Relaxed surfaces of ReHgCl6 (R-3)

Miller indices refer to the conventional cell with roughly a = 6.2 Å, c = 17.2 Å. A slab's termination, or an adsorbate's site, needn't be the most stable one. Unless it was free, the lattice is the bulk crystal's, which may come from another functional.

A (10-14) slab (24 Cl, 4 Hg and 4 Re atoms), relaxed in r2SCAN+rVV10 with the first 14 atoms held:
32
Lattice="6.1657 0 0 0.0158 9.074 0 0 0 28.8114" pbc="T T F"
Cl 5.018 3.575 11.775
Re 3.087 2.632 12.735
Cl 2.003 4.721 12.692
Hg 3.095 7.169 12.735
Cl 4.171 0.544 12.779
Cl 1.156 1.689 13.695
Cl 5.33 6.269 13.941
Cl 3.934 3.151 14.87
Cl 1.942 7.731 15.116
Cl 5.093 8.877 16.033
Hg 6.169 2.251 16.076
Cl 1.095 4.7 16.119
Re 6.177 6.788 16.076
Cl 4.246 5.845 17.036
Cl 4.889 6.611 7.308
Cl 1.549 8.167 8.154
Cl 4.741 0.295 9.028
Re 5.944 7.207 9.217
Cl 0.78 5.18 9.458
Cl 3.967 6.456 10.415
Hg 6.133 1.571 10.526
Cl 2.356 2.249 10.513
Cl 0.719 8.014 11.366
Cl 2.379 1.409 17.444
Cl 0.743 7.171 18.299
Hg 3.13 7.852 18.284
Cl 5.297 2.966 18.397
Cl 2.318 4.241 19.354
Re 3.321 2.215 19.594
Cl 4.509 0.053 19.781
Cl 1.55 1.252 20.656
Cl 4.375 2.809 21.504

A (11-26) slab (36 Cl, 6 Hg and 6 Re atoms), relaxed in r2SCAN+rVV10 with the first 20 atoms held:
48
Lattice="9.1244 0 0 -4.1886 9.8074 0 0 0 28.4087" pbc="T T F"
Cl 3.642 7.368 11.437
Cl 6.357 0.566 11.603
Cl -0.883 3.382 12.628
Cl 0.267 0.114 12.837
Cl -2.357 6.387 12.794
Hg -1.447 8.882 13.16
Re 3.116 8.882 13.16
Cl 3.653 1.57 13.526
Cl 1.029 7.843 13.483
Cl 2.179 4.575 13.692
Cl 4.063 7.391 14.717
Cl 6.778 0.589 14.883
Cl 5.213 4.123 14.926
Re 3.126 3.084 15.249
Hg 7.688 3.084 15.249
Cl 1.039 2.045 15.572
Cl -0.525 5.579 15.614
Cl -1.999 8.584 15.78
Cl 4.074 1.593 16.805
Cl 2.6 4.598 16.972
Cl 1.886 2.191 7.246
Cl -0.936 8.926 7.393
Cl 4.786 1.747 8.747
Re 2.727 0.788 8.827
Cl -3.675 9.484 8.967
Cl -1.353 3.511 9.197
Cl -2.692 6.366 9.474
Hg 8.29 1.289 10.151
Cl 1.944 2.337 10.563
Cl -0.77 9.119 10.645
Cl 0.351 5.902 10.704
Re -1.812 4.979 11.023
Hg 2.755 4.781 11.122
Cl 5.229 3.898 11.351
Cl 1.013 8.068 17.058
Hg 3.486 7.184 17.286
Re -1.071 6.987 17.387
Cl 5.891 6.063 17.704
Cl 7.012 2.847 17.764
Cl 4.297 9.629 17.846
Hg 2.137 0.868 18.252
Cl -0.19 5.6 18.935
Cl -1.53 8.455 19.212
Cl 0.792 2.481 19.443
Re 7.703 1.37 19.583
Cl 5.643 0.411 19.662
Cl 7.177 3.04 21.016
Cl 4.355 9.774 21.164

A (2-1-16) slab (36 Cl, 6 Hg and 6 Re atoms), relaxed in r2SCAN+rVV10 with the first 26 atoms held:
48
Lattice="9.1223 0 0 -4.2087 9.7988 0 0 0 29.5614" pbc="T T F"
Re 0 0 11.644
Hg 4.561 0 11.644
Cl 5.458 4.085 11.847
Cl 3.975 7.655 11.894
Cl 7.03 0.998 12.055
Cl 2.071 4.791 13.324
Cl 3.644 1.704 13.533
Cl 0.917 7.933 13.485
Re -0.021 5.79 13.735
Hg 4.54 5.79 13.735
Cl 0.523 0.076 13.938
Cl -0.96 3.646 13.985
Cl -2.114 6.788 14.146
Cl 6.259 0.782 15.415
Cl 5.105 3.924 15.576
Cl 3.622 7.494 15.624
Hg -0.395 1.781 15.826
Re 4.166 1.781 15.826
Cl 0.502 5.866 16.029
Cl -0.981 9.436 16.076
Cl 2.074 2.779 16.237
Cl 6.237 6.572 17.506
Cl -1.312 3.485 17.714
Cl -4.039 9.714 17.667
Hg -0.416 7.57 17.917
Re 4.145 7.57 17.917
Cl 4.039 3.678 7.316
Cl 6.8 2.995 8.743
Cl 5.53 6.037 9.133
Cl 4.452 9.751 9.406
Re 4.658 3.972 9.48
Cl 3.976 1.596 9.778
Cl 2.609 4.768 10.063
Hg -0.896 3.493 10.591
Cl -2.114 8.766 11.227
Cl 1.002 2.14 11.434
Cl -0.446 5.839 11.4
Cl 3.146 5.429 18.13
Cl 4.59 1.73 18.161
Cl 2.05 8.603 18.334
Hg 5.054 4.077 18.958
Cl 1.535 2.801 19.498
Cl 0.172 5.974 19.782
Re -0.513 3.6 20.083
Cl 4.608 7.621 20.155
Cl 7.736 1.535 20.429
Cl 6.468 4.579 20.816
Cl 0.107 3.893 22.246

A (01-12) slab (24 Cl, 4 Hg and 4 Re atoms), relaxed in r2SCAN+rVV10 with the first 16 atoms held:
32
Lattice="6.1657 0 0 -0.0016 6.7245 0 0 0 32.1835" pbc="T T F"
Cl 1.959 5.653 11.768
Cl 4.973 4.872 13.01
Cl 3.891 1.27 13.08
Hg 6.126 2.57 13.838
Re 3.043 5.933 13.838
Cl 2.196 3.87 14.595
Cl 1.113 0.269 14.666
Cl 4.126 6.212 15.908
Cl 5.035 2.805 16.276
Cl 1.884 2.024 17.517
Cl 0.8 5.147 17.588
Re 6.118 3.084 18.346
Hg 3.035 6.447 18.346
Cl 5.272 1.022 19.103
Cl 4.188 4.145 19.174
Cl 1.037 3.364 20.416
Cl 5.255 1.794 7.156
Cl 2.007 0.913 8.384
Cl 1.049 4.091 8.42
Re 0.064 2.064 9.197
Hg 3.104 5.498 9.429
Cl 5.361 0 9.986
Cl 4.324 3.192 10.023
Cl 1.09 2.335 11.341
Cl 1.904 6.681 20.842
Cl 3.799 2.292 22.198
Cl 4.835 5.825 22.162
Hg 6.055 3.519 22.754
Re 2.93 0.229 22.986
Cl 0.986 1.378 23.797
Cl 1.945 4.926 23.763
Cl 3.903 0.501 25.028

A (10-11) slab (24 Cl, 4 Hg and 4 Re atoms), relaxed in r2SCAN+rVV10 with the first 10 atoms held:
32
Lattice="6.7245 0 0 1.0295 10.931 0 0 0 24.6905" pbc="T T F"
Cl 2.814 0.204 10.927
Cl 6.691 5.67 10.927
Cl 4.155 3.073 11.867
Cl 1.308 8.539 11.867
Hg 0.513 0.236 12.345
Hg 4.39 5.701 12.345
Cl 0.747 2.863 12.823
Cl 4.624 8.329 12.823
Cl 4.935 0.267 13.764
Cl 2.088 5.733 13.764
Hg 0.547 1.66 7.659
Cl 3.362 0.864 7.811
Cl 0.728 6.29 7.828
Cl 5.023 3.572 8.579
Cl 2.118 9.144 8.695
Cl 1.855 3.172 9.541
Cl 5.706 8.492 9.486
Re 0.973 7.485 9.748
Re 3.81 2.024 9.761
Cl 5.845 0.782 10.032
Cl 3.058 6.352 10.064
Cl 2.874 10.515 14.627
Cl 5.781 5.157 14.656
Re 1.09 3.914 14.929
Re 4.96 9.383 14.942
Cl 3.046 2.767 15.154
Cl 6.95 8.376 15.204
Cl 3.814 7.724 15.996
Cl 6.599 2.368 16.111
Cl 1.536 5.077 16.879
Cl 5.204 10.578 16.862
Hg 4.35 4.298 17.026

A (02-21) slab (48 Cl, 8 Hg and 8 Re atoms), relaxed in r2SCAN+rVV10 with the first 22 atoms held:
64
Lattice="11.8905 0 0 3.1126 11.9114 0 0 0 26.0162" pbc="T T F"
Cl 4.181 3.244 11.346
Cl 5.738 9.2 11.346
Re 5.932 4.78 11.689
Re 7.488 10.736 11.689
Cl 6.126 0.36 12.031
Cl 7.682 6.315 12.031
Cl 9.547 1.741 12.538
Cl 11.104 7.696 12.538
Cl 13.195 5.15 12.813
Cl 14.751 11.106 12.813
Hg 2.179 2.599 13.008
Hg 3.735 8.554 13.008
Cl 3.053 0.047 13.203
Cl 4.609 6.003 13.203
Cl 6.701 3.457 13.478
Cl 8.257 9.412 13.478
Cl 10.122 4.838 13.986
Cl 11.678 10.793 13.986
Re 10.316 0.417 14.328
Re 11.873 6.373 14.328
Cl 12.067 1.953 14.67
Cl 13.623 7.908 14.67
Cl 10.916 4.511 7.284
Cl 12.472 10.467 7.284
Cl 1.194 2.003 7.637
Cl 2.75 7.959 7.637
Hg 3.682 3.167 8.361
Hg 5.238 9.122 8.361
Cl 9.948 1.718 8.655
Cl 11.505 7.674 8.655
Re 11.774 3.295 9.012
Re 13.33 9.251 9.012
Cl 1.599 4.762 9.314
Cl 3.155 10.718 9.314
Cl 3.601 0.033 9.859
Cl 5.158 5.989 9.859
Cl 7.162 3.462 10.118
Cl 8.718 9.418 10.118
Hg 8.222 0.984 10.437
Hg 9.779 6.939 10.437
Cl 10.385 4.416 10.579
Cl 11.942 10.372 10.579
Cl 0.684 1.943 10.839
Cl 2.241 7.899 10.839
Cl 3.746 3.361 15.226
Cl 5.303 9.317 15.226
Cl 5.738 0.856 15.359
Cl 7.294 6.812 15.359
Hg 8.099 4.288 15.536
Hg 9.656 10.244 15.536
Cl 9.028 1.71 15.845
Cl 10.584 7.665 15.845
Cl 12.638 5.141 16.097
Cl 14.194 11.096 16.097
Cl 2.749 0.619 16.832
Cl 4.305 6.575 16.832
Re 4.47 2.036 17.017
Re 6.026 7.992 17.017
Cl 6.317 3.695 17.267
Cl 7.873 9.651 17.267
Cl 3.334 3.318 18.489
Cl 4.89 9.274 18.488
Cl 5.612 0.865 18.566
Cl 7.168 6.821 18.566

A (2-1-13) slab (48 Cl, 8 Hg and 8 Re atoms), relaxed in r2SCAN+rVV10 with the first 30 atoms held:
64
Lattice="10.6644 0 0 -3.4723 12.9278 0 0 0 27.3244" pbc="T T F"
Cl 10.528 0.259 11.931
Cl 8.792 6.723 11.931
Cl 3.729 0.23 11.99
Cl 1.993 6.694 11.99
Cl 7.071 0.112 12.201
Cl 5.335 6.576 12.201
Re 3.592 4.997 12.307
Re 1.856 11.461 12.307
Cl 1.849 3.417 12.412
Cl 0.113 9.881 12.412
Cl 5.191 3.299 12.623
Cl 3.455 9.763 12.623
Cl 9.056 3.27 12.683
Cl 7.32 9.734 12.683
Hg 1.792 1.031 13.662
Hg 0.056 7.495 13.662
Cl 3.456 5.255 14.642
Cl 1.72 11.719 14.642
Cl 7.321 5.227 14.702
Cl 5.585 11.691 14.702
Cl -0.001 5.109 14.912
Cl -1.737 11.573 14.912
Re 8.92 3.529 15.018
Re 7.184 9.993 15.018
Cl 7.177 1.95 15.123
Cl 5.441 8.414 15.123
Cl -0.145 1.832 15.334
Cl -1.881 8.296 15.334
Cl 3.72 1.803 15.394
Cl 1.984 8.267 15.394
Cl 8.775 6.253 7.318
Cl 7.039 12.717 7.318
Cl 8.764 1.67 9.275
Cl 7.028 8.134 9.275
Cl 1.38 1.747 9.482
Cl -0.356 8.211 9.482
Re 10.606 0.029 9.562
Re 8.87 6.493 9.562
Cl -0.221 4.9 9.727
Cl -1.958 11.364 9.727
Cl 7.098 4.925 9.774
Cl 5.362 11.389 9.774
Cl 3.656 4.7 10.035
Cl 1.92 11.164 10.035
Hg 7.133 2.553 11.068
Hg 5.397 9.017 11.068
Hg 5.343 6.082 16.238
Hg 3.607 12.546 16.238
Cl 1.959 3.814 17.341
Cl 8.859 3.811 17.302
Cl 0.223 10.278 17.341
Cl 7.123 10.275 17.302
Cl 5.355 3.892 17.595
Cl 3.619 10.356 17.595
Re 3.57 2.259 17.716
Re 1.834 8.723 17.716
Cl 2.01 0.574 17.997
Cl 0.274 7.038 17.997
Cl 5.353 0.648 18.112
Cl 3.617 7.112 18.112
Hg 1.858 5.121 19.732
Hg 0.122 11.585 19.732
Cl 3.514 2.732 19.976
Cl 1.778 9.196 19.976

A (11-23) slab (48 Cl, 8 Hg and 8 Re atoms), relaxed in r2SCAN+rVV10 with the first 34 atoms held:
64
Lattice="10.6644 0 0 -3.4887 12.9399 0 0 0 28.545" pbc="T T F"
Re 7.048 3.834 11.564
Re 5.303 10.304 11.564
Cl 6.912 5.932 12.621
Cl 5.167 12.402 12.621
Cl 0.112 5.966 12.677
Cl -1.632 12.436 12.677
Hg -0.08 1.335 12.918
Cl 5.305 3.061 12.945
Cl 3.455 6.079 12.891
Hg -1.825 7.805 12.918
Cl 3.56 9.531 12.945
Cl 1.71 12.549 12.891
Cl 1.848 3.207 13.216
Cl 8.647 3.173 13.159
Cl 6.903 9.643 13.159
Cl 0.103 9.677 13.216
Re 1.712 5.306 14.272
Re -0.033 11.776 14.272
Cl 3.32 0.934 15.329
Cl 1.575 7.404 15.329
Cl 7.185 0.968 15.386
Cl 5.44 7.438 15.386
Cl -0.137 1.081 15.6
Hg 5.248 2.807 15.627
Cl -1.882 7.551 15.6
Hg 3.503 9.277 15.627
Cl -0.032 4.533 15.654
Cl -1.776 11.003 15.654
Cl 3.311 4.645 15.867
Cl 7.176 4.679 15.924
Cl 1.566 11.115 15.867
Cl 5.431 11.149 15.924
Re 8.784 0.308 16.981
Re 7.04 6.778 16.981
Cl -0.772 7.672 7.052
Cl 2.445 8.335 7.749
Re 0.476 8.014 8.911
Cl 0.037 10.413 8.904
Cl 1.166 5.74 9.159
Cl 3.795 11.114 9.919
Cl 5.325 4.544 9.952
Cl 8.675 4.501 10.12
Hg 3.514 6.365 10.183
Cl -1.528 7.844 10.234
Cl 6.986 11.055 10.199
Cl 5.422 8.213 10.451
Cl 6.997 1.763 10.552
Cl 1.71 8.329 10.894
Hg 1.399 11.129 10.851
Cl -0.029 8.756 17.645
Hg 0.282 5.96 17.689
Cl 8.834 2.379 17.992
Cl 6.92 8.868 18.093
Cl 5.357 6.026 18.346
Cl 3.208 9.236 18.312
Hg -1.837 10.715 18.364
Cl 3.668 12.58 18.425
Cl 8.549 5.969 18.625
Cl 7.018 12.538 18.592
Cl 0.517 11.351 19.373
Cl 1.633 6.676 19.647
Re 1.201 9.076 19.63
Cl -0.776 8.767 20.785
Cl 2.442 9.424 21.493
